Relaxed surfaces of SSn2Se (R3m)

Miller indices refer to the conventional cell with roughly a = 4.0 Å, c = 24.3 Å. A slab's termination, or an adsorbate's site, needn't be the most stable one. Unless it was free, the lattice is the bulk crystal's, which may come from another functional.

A (0001) slab (2 S, 2 Se and 4 Sn atoms), relaxed in r2SCAN+rVV10 with the first 4 atoms held:
8
Lattice="3.9828 0 0 -1.9914 3.4492 0 0 0 27.2911" pbc="T T F"
Sn 1.991 1.15 10.731
Se 0 0 12.178
S 0 2.299 15.113
Sn 1.991 1.15 16.373
S 0 0 7.137
Sn 0 2.299 8.395
Sn 0 0 18.707
Se 0 2.299 20.156

A (11-20) slab (7 S, 7 Se and 14 Sn atoms), relaxed in r2SCAN+rVV10:
28
Lattice="6.8984 0 0 2.2995 7.9729 0 0 0 26.2284" pbc="T T F"
Se 7.004 4.912 7.067
Sn 4.841 3.493 7.177
Sn 2.04 1.132 7.284
S 9.096 7.888 7.403
Sn 1.222 3.615 8.981
Sn 5.667 1.224 9.123
Se 3.545 4.966 9.081
S 3.377 0.014 9.258
Se 6.975 4.986 11.049
Sn 4.634 3.608 11.106
S 6.837 0.073 11.155
Sn 2.264 1.324 11.156
S 3.432 0.046 13.114
Sn 5.717 1.352 13.114
Sn 1.172 3.614 13.114
Se 3.485 5.046 13.114
S 6.837 0.073 15.074
Sn 2.264 1.324 15.072
Sn 4.634 3.608 15.122
Se 6.975 4.986 15.18
S 3.377 0.014 16.971
Sn 5.667 1.224 17.105
Se 3.545 4.966 17.148
Sn 1.222 3.615 17.247
S 9.096 7.888 18.826
Sn 2.04 1.132 18.945
Sn 4.841 3.493 19.051
Se 7.004 4.912 19.161

A (01-15) slab (6 S, 6 Se and 12 Sn atoms), relaxed in r2SCAN+rVV10 with the first 10 atoms held:
24
Lattice="3.9828 0 0 1.9914 9.8293 0 0 0 31.2156" pbc="T T F"
S 1.991 5.777 12.736
Se 1.991 2.051 12.884
Sn 3.983 9.362 13.903
Sn 3.983 6.126 14.405
S 3.983 3.759 15.533
Se 3.983 0.034 15.682
Sn 1.991 7.344 16.701
Sn 1.991 4.109 17.203
S 1.991 1.742 18.331
Se 3.983 7.846 18.48
S 1.991 9.39 7.304
Sn 1.991 3.151 8.127
Sn 1.991 0.152 8.67
Se 3.983 3.87 9.822
S 3.983 7.756 10.034
Sn 3.983 1.499 11.104
Sn 1.991 8.149 11.658
Sn 3.983 5.326 19.506
Sn 3.983 2.168 19.977
S 1.991 9.66 21.069
Se 1.991 5.718 21.297
Sn 1.991 3.259 22.522
Sn 1.991 0.224 22.708
Se 3.983 3.756 24.104

A (10-14) slab (6 S, 6 Se and 12 Sn atoms), relaxed in r2SCAN+rVV10 with the first 12 atoms held:
24
Lattice="3.9828 0 0 0 9.2042 0 0 0 32.3752" pbc="T T F"
S 0 9.185 12.918
Sn 0 4.24 13.116
Sn 1.991 1.647 13.284
Se 1.991 6.068 13.388
S 1.991 1.704 15.906
Sn 1.991 5.963 16.103
Sn 0 3.37 16.272
Se 0 7.792 16.376
S 0 3.427 18.893
Sn 0 7.687 19.091
Sn 1.991 5.094 19.26
Se 1.991 0.311 19.364
Sn 0 0.428 7.418
Se 1.991 2.264 7.478
S 1.991 7.405 10.143
Sn 1.991 2.451 10.179
Sn 0 8.9 10.334
Se 0 4.283 10.391
S 1.991 5.186 21.856
Sn 1.991 0.458 22.099
Sn 0 6.866 22.137
Se 0 2.097 22.4
S 0 6.97 24.707
Sn 1.991 8.645 24.934
